Relaxed structures from a DFT study of interstitial H in amorphous InGaZnO4

They can include metastable forms and reference structures, such as a clean host or a free molecule. Learned potentials proposed many of the starting structures, and made any amorphous part.

A periodic cell (Ga24HIn24O96Zn24, charge +1), relaxed in r2SCAN:
169
Lattice="12.9342 0 0 0 12.9342 0 0 0 12.9342" pbc="T T T"
O 1.05 1.454 0.015
O 11.524 8.604 0.13
O 0.403 11.34 0.115
O 11.983 3.159 0.156
O 1.9 4.513 0.264
In 7.73 8.676 0.319
In 10.112 11.681 0.304
In 10.213 4.171 0.489
O 5.295 11.313 0.483
O 8.243 5.277 0.823
O 11.013 6.06 0.791
Zn 3.765 3.845 0.86
O 0.914 7.078 0.876
Zn 12.24 1.43 0.982
O 8.924 2.619 1.062
O 2.658 9.592 1.096
Zn 7.128 3.653 1.168
Zn 7.051 11.398 1.323
O 10.922 0.218 1.467
O 4.574 7.517 1.519
Ga 1.558 11.003 1.55
Zn 2.121 1.387 1.651
Ga 10.796 8.811 1.832
In 4.636 9.794 1.758
O 2.682 12.47 1.752
O 9.092 8.052 1.863
Zn 12.483 6.323 2.02
In 2.482 7.651 1.98
O 6.692 9.495 2.031
O 7.88 12.788 2.194
O 5.63 3.998 2.338
Ga 8.703 6.305 2.274
O 10.418 10.567 2.267
O 3.031 2.866 2.513
In 9.379 1.249 2.709
O 0.324 1.001 2.774
In 5.169 5.955 2.938
O 5.221 0.606 3.035
O 10.924 2.745 3
O 0.441 10.839 3.004
Zn 11.943 12.191 2.973
H 11.761 2.242 3.095
O 2.995 5.882 3.114
O 11.835 7.944 3.106
Zn 4.887 2.499 3.309
O 12.891 4.948 3.264
O 7.137 6.614 3.318
Ga 3.715 12.519 3.272
In 1.825 4.172 3.618
O 4.195 10.784 3.589
Zn 7.228 8.669 3.734
Ga 6.861 0.022 3.815
O 9.642 5.719 3.757
O 2.517 8.615 3.806
O 10.413 12.851 4.148
O 7.823 1.577 4.19
In 11.295 4.276 4.414
In 0.457 9.232 4.367
In 9.609 10.857 4.421
O 7.447 11.217 4.425
Ga 0.939 1.012 4.511
O 2.765 0.475 4.621
O 0.884 2.798 4.946
In 10.641 7.563 4.883
O 8.874 8.773 4.911
Zn 7.862 5.635 4.962
Zn 2.552 6.743 4.984
O 5.699 8.949 5.016
Ga 3.598 9.63 5.018
O 5.012 6.04 5.079
O 11.476 9.711 5.189
O 5.057 2.811 5.29
O 0.716 7.351 5.329
O 12.838 0.034 5.655
O 2.651 4.743 5.669
O 5.972 12.923 5.693
Ga 6.213 10.834 5.796
Ga 4.486 4.495 5.929
O 11.116 5.742 5.896
O 11.007 2.849 5.973
O 8.036 4.048 6.01
O 1.765 10.054 5.989
In 7.091 2.097 6.069
In 10.809 0.635 6.195
In 4.127 0.912 6.213
Ga 5.382 7.551 6.249
O 3.466 8.011 6.264
O 4.412 10.749 6.316
O 7.209 6.793 6.402
O 9.957 11.499 6.479
Zn 0.932 11.732 6.705
Zn 8.198 8.452 6.807
In 1.372 3.403 6.871
Ga 9.581 3.558 6.907
In 12.735 6.548 6.957
O 10.964 8.022 7.15
Ga 11.185 9.972 7.073
O 8.907 1.768 7.157
O 7.184 10.112 7.257
Ga 2.088 8.748 7.357
O 2.688 12.59 7.426
O 3.231 2.457 7.521
O 5.275 4.651 7.613
O 5.801 1.662 7.868
O 0.474 4.877 7.94
O 12.62 10.825 7.903
Zn 8.614 11.307 7.881
O 0.59 1.842 8.025
Ga 3.679 11.148 7.97
O 5.494 7.718 8.167
O 0.912 7.723 8.255
Ga 4.764 3.092 8.426
O 9.762 4.721 8.378
In 6.854 6.081 8.422
Zn 10.166 6.636 8.353
O 10.932 0.546 8.506
O 8.484 7.588 8.634
Zn 2.164 1.038 8.692
O 2.884 9.686 8.746
O 10.128 10.264 8.76
Zn 9.097 1.225 9.031
O 5.147 11.437 8.976
Zn 6.05 0.179 9.058
O 7.946 12.612 9.128
In 5.971 9.464 9.161
Ga 12.255 1.634 9.302
In 11.576 11.646 9.54
Zn 0.332 4.543 9.799
O 11.751 3.249 9.978
Zn 0.075 7.674 9.968
Ga 10.031 3.952 10.068
In 9.419 8.84 10.122
O 4.564 3.225 10.205
O 11.079 7.425 10.184
O 12.854 0.174 10.345
O 7.062 5.21 10.25
O 7.642 9.908 10.282
O 2.893 0.788 10.396
O 8.935 2.547 10.37
O 1.505 3.263 10.763
In 2.787 9.23 10.917
O 0.716 9.195 10.972
O 4.871 9.545 11.015
Ga 3.14 2.468 11.077
O 0.367 6.029 11.055
In 7.826 11.783 11.093
O 5.883 12.758 11.195
Zn 5.897 4.131 11.324
O 11.039 10.786 11.438
O 9.925 5.122 11.483
O 2.897 11.251 11.569
Zn 7.96 6.061 11.743
Ga 4.726 11.313 11.653
In 1.478 12.734 11.677
O 9.183 0.121 11.924
O 3.102 7.271 11.882
O 9.103 7.729 11.903
Ga 10.816 6.904 12.052
Zn 8.505 1.885 12.158
Ga 12.51 9.894 12.2
O 6.48 7.369 12.283
Zn 5.426 1.27 12.384
O 6.703 2.676 12.432
Ga 0.737 3.284 12.444
Ga 1.626 6.169 12.366
Ga 4.784 6.864 12.635
O 4.838 5.044 12.715
O 3.773 2.113 12.783
O 8.297 10.649 12.895

A periodic cell (Ga24HIn24O96Zn24, charge +1), relaxed in HSE06:
169
Lattice="12.9342 0 0 0 12.9342 0 0 0 12.9342" pbc="T T T"
O 1.04 1.452 0.025
O 11.516 8.623 0.132
O 0.431 11.331 0.121
O 11.978 3.169 0.158
O 1.89 4.518 0.243
In 7.738 8.674 0.332
In 10.106 11.683 0.293
In 10.209 4.186 0.456
O 5.301 11.29 0.502
Zn 3.739 3.844 0.842
O 8.252 5.28 0.825
O 11.031 6.056 0.758
O 0.937 7.068 0.886
Zn 12.222 1.455 1.012
O 8.943 2.632 1.058
O 2.679 9.592 1.129
Zn 7.131 3.66 1.158
Zn 7.067 11.385 1.333
O 10.911 0.209 1.462
O 4.573 7.509 1.538
Ga 1.568 10.996 1.562
Zn 2.093 1.378 1.673
Ga 10.789 8.814 1.835
In 4.649 9.787 1.78
O 2.675 12.47 1.78
O 9.095 8.031 1.851
Zn 12.484 6.319 2.012
In 2.491 7.652 1.989
O 6.698 9.484 2.038
O 7.857 12.803 2.201
O 5.633 4.004 2.341
Ga 8.691 6.296 2.286
O 10.397 10.562 2.27
O 3.01 2.874 2.512
In 9.37 1.239 2.706
O 0.309 0.994 2.795
In 5.161 5.944 2.944
O 10.921 2.708 3.029
O 0.433 10.819 2.999
Zn 11.93 12.177 2.963
O 5.214 0.609 3.061
H 11.743 2.197 3.15
O 2.991 5.879 3.116
O 11.819 7.938 3.105
Zn 4.87 2.508 3.306
O 12.881 4.929 3.259
O 7.128 6.598 3.323
Ga 3.719 12.513 3.285
In 1.817 4.178 3.623
O 4.192 10.777 3.594
Zn 7.23 8.646 3.737
Ga 6.858 0.031 3.829
O 9.629 5.704 3.761
O 2.51 8.615 3.808
O 7.83 1.571 4.203
O 10.402 12.836 4.155
In 11.278 4.278 4.4
In 0.455 9.229 4.369
In 9.605 10.854 4.439
O 7.452 11.234 4.442
Ga 0.939 1.014 4.522
O 2.763 0.473 4.624
In 10.653 7.572 4.884
O 8.886 8.766 4.908
O 0.914 2.795 4.954
Zn 7.864 5.622 4.974
Zn 2.558 6.746 4.983
O 5.717 8.95 5.023
Ga 3.577 9.634 5.02
O 4.996 6.048 5.076
O 11.481 9.7 5.195
O 5.059 2.823 5.291
O 0.72 7.357 5.32
O 12.833 0.049 5.668
O 2.653 4.742 5.664
O 5.959 12.932 5.704
Ga 6.213 10.821 5.793
Ga 4.482 4.501 5.928
O 11.142 5.759 5.865
O 10.996 2.85 5.952
O 8.035 4.032 6.023
O 1.762 10.053 5.987
In 7.097 2.094 6.071
In 10.806 0.631 6.188
In 4.127 0.926 6.195
Ga 5.375 7.558 6.244
O 3.465 8.021 6.264
O 4.414 10.737 6.306
O 7.189 6.78 6.411
O 9.969 11.485 6.487
Zn 0.924 11.732 6.708
Zn 8.177 8.444 6.797
In 1.388 3.403 6.869
Ga 9.582 3.539 6.906
In 12.75 6.548 6.938
O 8.919 1.75 7.147
Ga 11.189 9.962 7.08
O 10.968 8.014 7.151
O 7.191 10.113 7.251
Ga 2.087 8.753 7.357
O 2.696 12.591 7.409
O 3.247 2.45 7.505
O 5.255 4.665 7.615
O 5.83 1.685 7.87
O 0.497 4.886 7.917
O 12.615 10.824 7.908
Zn 8.624 11.293 7.895
O 0.609 1.865 8.037
Ga 3.679 11.149 7.95
O 0.898 7.735 8.236
O 5.498 7.748 8.161
Zn 10.16 6.622 8.339
Ga 4.771 3.094 8.415
O 9.797 4.7 8.368
In 6.816 6.104 8.43
O 10.95 0.546 8.506
O 8.48 7.569 8.623
Zn 2.176 1.028 8.68
O 2.878 9.699 8.74
O 10.141 10.256 8.778
O 5.157 11.444 8.931
Zn 6.069 0.173 9.033
Zn 9.11 1.216 9.026
O 7.957 12.608 9.139
In 5.965 9.489 9.157
Ga 12.271 1.632 9.302
In 11.583 11.648 9.538
Zn 0.364 4.539 9.78
O 11.771 3.249 9.976
Zn 0.078 7.683 9.965
Ga 10.056 3.948 10.062
In 9.398 8.818 10.095
O 4.55 3.218 10.188
O 7.025 5.241 10.247
O 11.076 7.435 10.197
O 12.867 0.166 10.333
O 7.647 9.915 10.255
O 2.872 0.785 10.398
O 8.97 2.54 10.368
O 1.501 3.252 10.771
In 2.787 9.248 10.91
O 0.419 6.038 11.018
O 0.725 9.194 10.984
O 4.862 9.571 10.992
Ga 3.132 2.461 11.068
In 7.811 11.772 11.095
O 5.876 12.737 11.204
Zn 5.866 4.138 11.314
O 9.912 5.125 11.466
O 11.074 10.834 11.454
O 2.892 11.258 11.583
Zn 7.948 6.074 11.737
Ga 4.716 11.311 11.686
In 1.469 12.738 11.684
O 9.139 0.106 11.946
O 3.112 7.295 11.889
O 9.089 7.744 11.889
Ga 10.796 6.931 12.053
Zn 8.511 1.893 12.154
Ga 12.518 9.903 12.204
O 6.476 7.386 12.31
Zn 5.437 1.284 12.364
O 6.708 2.69 12.42
Ga 0.732 3.279 12.445
Ga 1.636 6.181 12.357
Ga 4.783 6.872 12.649
O 4.828 5.056 12.717
O 3.781 2.12 12.762
O 8.298 10.637 12.892

A periodic cell (Ga24HIn24O96Zn24, charge -1), relaxed in r2SCAN:
169
Lattice="12.9342 0 0 0 12.9342 0 0 0 12.9342" pbc="T T T"
O 1.092 1.447 0.047
O 0.441 11.331 0.145
O 12.025 3.222 0.185
O 1.975 4.462 0.219
O 11.55 8.644 0.221
In 7.801 8.711 0.321
In 10.192 11.816 0.286
O 5.351 11.313 0.479
In 10.23 4.131 0.679
O 0.963 7.058 0.841
Zn 3.813 3.839 0.873
O 8.24 5.286 0.874
O 10.981 6.081 0.867
O 8.827 2.577 0.957
Zn 7.118 3.643 1.123
O 2.704 9.607 1.114
Zn 7.11 11.425 1.325
O 10.978 0.325 1.48
O 4.619 7.547 1.539
Zn 2.152 1.369 1.638
Zn 12.167 1.886 1.581
Ga 1.595 11.012 1.569
O 2.752 12.457 1.74
In 4.683 9.807 1.763
O 9.127 8.083 1.915
Ga 10.838 8.855 1.911
Zn 12.522 6.337 1.994
In 2.512 7.663 1.958
O 6.742 9.523 2.034
O 7.922 12.818 2.203
O 5.636 4.007 2.32
Ga 8.745 6.316 2.309
O 10.465 10.617 2.317
O 3.073 2.839 2.526
In 9.403 1.34 2.702
O 10.789 2.98 2.692
O 0.441 0.924 2.79
In 5.22 5.97 2.945
Zn 11.952 12.208 2.917
O 5.253 0.62 3.041
O 0.469 10.853 3.014
O 0.061 4.915 3.144
O 3.029 5.889 3.072
O 11.917 7.949 3.152
Zn 4.924 2.513 3.326
Ga 3.744 12.544 3.279
O 7.183 6.608 3.386
In 1.891 4.171 3.613
O 4.213 10.8 3.583
O 9.726 5.722 3.744
Zn 7.289 8.661 3.717
Ga 6.905 0.066 3.814
O 2.518 8.621 3.791
O 10.427 12.883 4.148
O 7.827 1.645 4.167
In 11.401 4.161 4.281
In 0.473 9.255 4.381
In 9.649 10.874 4.428
Ga 0.956 1.015 4.534
O 7.482 11.287 4.455
O 2.79 0.479 4.639
O 0.878 2.808 4.93
In 10.663 7.481 4.908
O 8.916 8.822 4.897
Zn 2.662 6.782 4.966
O 5.795 8.995 5.022
Ga 3.55 9.725 5.016
Zn 8.019 5.688 5.086
O 4.867 6.118 5.06
O 11.502 9.684 5.212
O 5.053 2.857 5.298
O 12.857 0.048 5.682
O 6.012 0.091 5.707
O 2.632 4.752 5.665
O 11.56 5.7 5.687
O 0.982 7.6 5.675
Ga 6.255 10.803 5.778
O 10.981 2.794 5.872
Ga 4.475 4.533 5.927
O 1.808 10.169 5.944
In 7.079 2.082 6.074
O 8.017 4.019 6.067
H 9.279 6.515 6.123
In 10.819 0.603 6.185
In 4.137 0.91 6.236
O 3.525 8.154 6.244
Ga 5.336 7.626 6.261
O 4.453 10.852 6.267
O 7.011 6.781 6.437
O 10.008 11.478 6.49
Zn 8.126 8.41 6.713
Zn 0.958 11.777 6.745
In 1.367 3.385 6.863
Ga 9.584 3.452 6.875
O 8.924 1.676 7.126
In 12.838 6.537 7.069
Ga 11.241 9.915 7.088
O 11.143 7.962 7.197
Ga 1.995 8.727 7.258
O 7.214 10.1 7.259
O 3.227 2.45 7.517
O 2.716 12.609 7.452
O 5.212 4.682 7.63
Zn 9.901 6.465 7.717
O 5.813 1.693 7.924
O 12.674 10.791 7.905
Ga 3.695 11.132 7.941
Zn 8.673 11.262 7.885
O 0.596 1.816 8.016
O 0.538 4.829 7.999
O 5.422 7.783 8.229
O 9.872 4.621 8.312
Ga 4.735 3.105 8.435
O 1.058 7.66 8.396
O 10.957 0.511 8.529
In 6.732 6.13 8.467
O 8.477 7.533 8.56
Zn 2.162 1.031 8.739
O 2.828 9.709 8.671
O 10.182 10.202 8.759
O 5.166 11.434 8.948
Zn 9.124 1.188 9.026
Zn 6.077 0.172 9.062
O 7.968 12.569 9.114
In 6.028 9.494 9.183
Ga 12.277 1.612 9.317
In 11.63 11.605 9.549
Zn 0.359 4.498 9.842
O 11.764 3.214 10.011
Zn 0.118 7.652 10.037
In 9.474 8.675 10.037
Ga 10.065 3.979 10.079
O 4.502 3.306 10.202
O 0.013 0.138 10.291
O 8.919 2.581 10.278
O 7.043 5.261 10.272
O 7.732 9.845 10.288
O 2.952 0.773 10.415
O 11.19 7.52 10.414
O 1.494 3.171 10.761
In 2.801 9.244 10.828
O 0.746 9.22 11.002
O 4.887 9.561 11.003
Ga 3.151 2.453 11.109
O 0.462 5.983 11.055
In 7.894 11.734 11.083
O 5.934 12.724 11.184
Zn 5.862 4.172 11.311
O 9.923 5.083 11.544
O 11.111 10.859 11.477
O 2.913 11.253 11.568
Ga 4.736 11.316 11.665
In 1.488 12.748 11.73
O 9.206 0.156 11.848
Zn 7.993 6.027 11.8
O 3.147 7.295 11.879
O 9.102 7.712 11.926
Zn 8.507 1.931 12.061
Ga 10.813 6.916 12.146
Ga 12.532 9.892 12.235
Zn 5.468 1.253 12.344
O 6.682 2.706 12.349
O 6.518 7.403 12.314
Ga 1.708 6.128 12.356
Ga 0.757 3.216 12.461
Ga 4.822 6.906 12.644
O 4.864 5.084 12.74
O 3.839 2.108 12.793
O 8.388 10.694 12.922

A periodic cell (Ga24HIn24O96Zn24, charge -1), relaxed in HSE06:
169
Lattice="12.9342 0 0 0 12.9342 0 0 0 12.9342" pbc="T T T"
O 1.11 1.443 0.04
O 0.467 11.321 0.146
O 12.024 3.213 0.2
O 1.964 4.465 0.202
O 11.546 8.661 0.234
In 7.808 8.714 0.326
In 10.182 11.824 0.266
O 5.356 11.284 0.491
In 10.228 4.13 0.646
O 8.834 2.58 0.944
Zn 3.79 3.835 0.861
O 8.252 5.279 0.87
O 10.99 6.068 0.851
O 0.981 7.041 0.856
Zn 7.116 3.645 1.108
O 2.721 9.604 1.142
Zn 7.12 11.421 1.342
O 10.947 0.31 1.484
Zn 12.124 1.888 1.608
O 4.614 7.538 1.559
Ga 1.6 11.002 1.578
Zn 2.119 1.358 1.663
In 4.696 9.793 1.773
O 2.74 12.454 1.764
O 9.125 8.062 1.905
Ga 10.829 8.859 1.922
Zn 12.523 6.327 1.996
In 2.516 7.664 1.965
O 6.75 9.512 2.037
O 7.893 12.821 2.244
O 5.629 4.009 2.313
Ga 8.744 6.299 2.308
O 10.441 10.608 2.34
O 3.045 2.849 2.527
In 9.378 1.339 2.705
O 10.758 2.978 2.704
O 0.415 0.927 2.805
In 5.208 5.954 2.947
Zn 11.93 12.196 2.913
O 0.455 10.837 3.007
O 5.239 0.623 3.057
O 3.019 5.89 3.081
O 0.048 4.901 3.164
O 11.904 7.946 3.155
Zn 4.902 2.522 3.323
Ga 3.748 12.53 3.283
O 7.177 6.573 3.375
In 1.882 4.176 3.628
O 4.206 10.779 3.58
O 9.719 5.724 3.749
Zn 7.32 8.61 3.688
O 2.488 8.622 3.789
Ga 6.886 0.095 3.858
O 7.831 1.665 4.174
O 10.413 12.875 4.158
In 11.362 4.183 4.273
In 0.459 9.254 4.38
In 9.637 10.88 4.445
Ga 0.952 1.012 4.54
O 7.471 11.325 4.513
O 2.78 0.463 4.631
In 10.665 7.495 4.91
O 8.928 8.829 4.879
O 0.937 2.794 4.952
Zn 2.657 6.79 4.965
O 5.848 8.943 5.013
Ga 3.507 9.736 5.01
Zn 8.008 5.669 5.087
O 4.859 6.122 5.053
O 11.508 9.669 5.226
O 5.037 2.898 5.29
O 12.852 0.061 5.695
O 5.995 0.208 5.717
O 2.62 4.771 5.673
O 11.546 5.722 5.686
O 0.982 7.614 5.679
O 10.986 2.798 5.85
Ga 6.279 10.678 5.765
Ga 4.457 4.551 5.935
O 1.808 10.175 5.942
In 7.082 2.098 6.084
O 8.035 4.008 6.075
H 9.26 6.577 6.112
In 10.814 0.601 6.175
In 4.121 0.958 6.194
O 3.532 8.17 6.229
O 4.488 10.833 6.232
Ga 5.335 7.611 6.257
O 6.995 6.744 6.455
O 10.021 11.467 6.496
Zn 8.139 8.357 6.703
Zn 0.955 11.783 6.752
In 1.38 3.389 6.873
Ga 9.6 3.436 6.872
O 8.949 1.663 7.109
In 12.843 6.545 7.056
Ga 11.248 9.909 7.099
O 11.146 7.957 7.212
Ga 2.001 8.729 7.256
O 7.242 10.054 7.261
O 2.743 12.608 7.423
O 3.251 2.451 7.506
O 5.187 4.705 7.636
Zn 9.908 6.445 7.709
O 12.671 10.796 7.913
Ga 3.722 11.132 7.899
Zn 8.68 11.239 7.891
O 0.626 1.832 8.037
O 5.877 1.753 7.969
O 0.543 4.84 7.978
O 5.429 7.8 8.222
O 9.896 4.603 8.303
Ga 4.749 3.119 8.437
O 1.045 7.677 8.382
O 10.979 0.512 8.532
In 6.708 6.143 8.481
O 8.483 7.499 8.569
Zn 2.194 1.016 8.722
O 2.84 9.725 8.651
O 10.197 10.196 8.776
O 5.197 11.432 8.891
Zn 6.099 0.17 9.023
Zn 9.136 1.179 9.013
O 7.984 12.557 9.116
In 6.034 9.503 9.178
Ga 12.299 1.609 9.322
In 11.633 11.611 9.547
Zn 0.381 4.496 9.828
O 11.778 3.212 10.004
Zn 0.125 7.66 10.04
In 9.469 8.657 10.019
Ga 10.084 3.972 10.073
O 4.464 3.326 10.192
O 0.019 0.129 10.292
O 8.949 2.572 10.269
O 7.006 5.286 10.28
O 7.74 9.845 10.27
O 2.941 0.773 10.418
O 11.195 7.548 10.444
O 1.478 3.162 10.769
In 2.804 9.263 10.81
O 0.503 5.992 11.027
O 0.762 9.218 11.017
O 4.88 9.581 10.974
Ga 3.134 2.452 11.104
In 7.877 11.724 11.078
O 5.928 12.701 11.186
Zn 5.825 4.177 11.308
O 9.921 5.081 11.531
O 11.139 10.892 11.489
O 2.915 11.257 11.571
Ga 4.732 11.309 11.689
In 1.487 12.746 11.729
Zn 7.987 6.036 11.795
O 9.168 0.141 11.855
O 3.155 7.314 11.886
O 9.092 7.72 11.919
Zn 8.506 1.935 12.047
Ga 10.8 6.94 12.159
Ga 12.539 9.896 12.238
Zn 5.473 1.263 12.315
O 6.682 2.715 12.33
O 6.512 7.422 12.343
Ga 1.717 6.137 12.35
Ga 0.752 3.206 12.468
O 4.854 5.098 12.749
Ga 4.819 6.912 12.657
O 3.85 2.12 12.771
O 8.385 10.692 12.92

A periodic cell (Ga24HIn24O96Zn24, charge -1), relaxed in r2SCAN:
169
Lattice="12.9342 0 0 0 12.9342 0 0 0 12.9342" pbc="T T T"
O 1.097 1.409 0.059
O 0.467 11.295 0.101
O 12.019 3.21 0.246
O 1.936 4.457 0.224
O 11.568 8.611 0.16
In 7.783 8.715 0.268
In 10.185 11.843 0.287
O 5.331 11.317 0.436
In 10.22 4.139 0.686
Zn 3.767 3.809 0.859
O 8.265 5.271 0.902
O 10.977 6.088 0.857
O 0.953 7.04 0.891
O 8.832 2.567 0.969
Zn 7.12 3.639 1.133
O 2.698 9.567 1.07
Zn 7.09 11.436 1.28
O 10.962 0.369 1.486
O 4.62 7.522 1.534
Ga 1.599 10.984 1.536
Zn 2.141 1.328 1.656
Zn 12.131 1.945 1.707
In 4.674 9.794 1.713
O 2.761 12.419 1.734
O 9.128 8.102 1.836
Ga 10.824 8.873 1.832
Zn 12.489 6.341 2.028
In 2.527 7.633 1.971
O 6.725 9.526 1.977
O 10.482 10.647 2.237
O 7.945 12.781 2.206
Ga 8.782 6.356 2.292
O 5.672 3.973 2.367
O 3.058 2.834 2.502
In 9.387 1.363 2.717
O 0.429 0.893 2.8
O 10.739 3.053 2.781
In 5.228 5.936 2.924
Zn 11.951 12.202 2.881
O 5.243 0.588 3.023
O 0.479 10.843 2.983
O 3.052 5.863 3.102
O 11.859 7.987 3.111
O 0.005 4.925 3.217
Zn 4.896 2.481 3.313
O 7.183 6.634 3.309
Ga 3.765 12.462 3.267
In 1.866 4.146 3.643
O 4.262 10.735 3.571
Zn 7.216 8.693 3.677
Ga 6.883 0.031 3.786
O 9.712 5.843 3.834
O 2.54 8.612 3.789
O 10.42 12.907 4.137
O 7.794 1.597 4.186
In 0.475 9.248 4.349
In 9.593 10.927 4.346
In 11.318 4.296 4.391
O 7.417 11.258 4.428
Ga 1 0.891 4.535
O 2.802 0.292 4.655
O 8.863 8.905 4.708
O 1.185 2.639 4.942
Zn 2.58 6.738 4.942
In 10.626 7.706 4.893
Zn 7.873 5.662 4.968
O 5.695 8.94 5.004
Ga 3.636 9.593 5.008
O 5.128 6.015 5.078
O 11.527 9.793 5.171
O 5.043 2.78 5.297
O 0.743 7.364 5.312
O 2.723 4.771 5.642
O 12.832 0.002 5.684
O 5.951 12.929 5.731
H 0.031 4.582 5.759
Ga 6.208 10.849 5.801
O 10.931 2.852 5.896
Ga 4.532 4.489 5.917
O 7.978 4.04 5.992
O 1.769 10.046 5.976
In 7.036 2.063 6.072
O 10.938 5.97 6.142
In 10.809 0.641 6.176
In 4.088 0.866 6.244
Ga 5.429 7.544 6.242
O 3.468 7.98 6.255
O 4.408 10.733 6.315
O 7.289 6.858 6.406
O 9.904 11.546 6.453
Zn 0.914 11.691 6.736
In 0.011 6.181 6.816
Zn 8.309 8.521 6.763
In 1.387 3.402 6.852
Ga 9.506 3.491 6.883
O 10.311 8.377 7.025
Ga 11.093 10.094 7.038
O 8.868 1.71 7.122
O 7.187 10.096 7.249
Ga 1.987 8.677 7.29
O 3.228 2.409 7.522
O 2.657 12.533 7.474
O 5.299 4.622 7.613
Zn 9.983 6.518 7.839
O 5.795 1.657 7.92
O 12.554 10.841 7.91
Zn 8.59 11.322 7.88
O 0.567 1.843 7.992
Ga 3.633 11.058 7.972
O 0.619 7.771 8.069
O 0.962 4.926 8.155
O 5.49 7.686 8.157
O 9.699 4.625 8.348
Ga 4.731 3.079 8.437
In 6.845 6.048 8.44
O 10.921 0.582 8.503
Zn 2.111 1.013 8.711
O 8.477 7.398 8.729
O 2.816 9.581 8.71
O 10.07 10.373 8.861
Zn 9.075 1.217 9.018
O 5.111 11.373 8.973
Zn 5.998 0.14 9.073
O 7.903 12.611 9.112
In 5.993 9.42 9.161
Ga 12.255 1.664 9.295
In 11.564 11.683 9.576
O 11.744 3.291 9.94
Zn 0.383 4.514 9.886
Zn 0.086 7.634 9.9
In 9.45 8.721 10.032
Ga 10.019 3.988 10.085
O 4.475 3.299 10.199
O 12.909 0.194 10.291
O 8.918 2.568 10.318
O 7.02 5.201 10.291
O 11.151 7.499 10.319
O 7.655 9.82 10.306
O 2.928 0.757 10.38
O 1.449 3.132 10.792
O 0.73 9.157 10.946
In 2.784 9.204 10.923
O 4.867 9.509 11.003
Ga 3.124 2.431 11.089
O 0.423 6.047 11.056
In 7.887 11.726 11.052
O 5.913 12.716 11.16
Zn 5.85 4.123 11.331
O 11.123 10.882 11.501
O 2.904 11.242 11.529
O 9.926 5.09 11.551
Ga 4.731 11.293 11.61
In 1.473 12.744 11.706
O 9.207 0.144 11.818
Zn 7.998 6.034 11.753
O 3.134 7.248 11.908
O 9.109 7.715 11.904
Zn 8.496 1.905 12.086
Ga 10.822 6.908 12.098
Ga 12.535 9.872 12.184
O 6.511 7.365 12.301
Zn 5.443 1.221 12.353
O 6.668 2.665 12.382
Ga 1.655 6.128 12.377
Ga 0.743 3.168 12.5
Ga 4.821 6.859 12.651
O 3.816 2.088 12.771
O 4.871 5.042 12.783
O 8.378 10.701 12.893
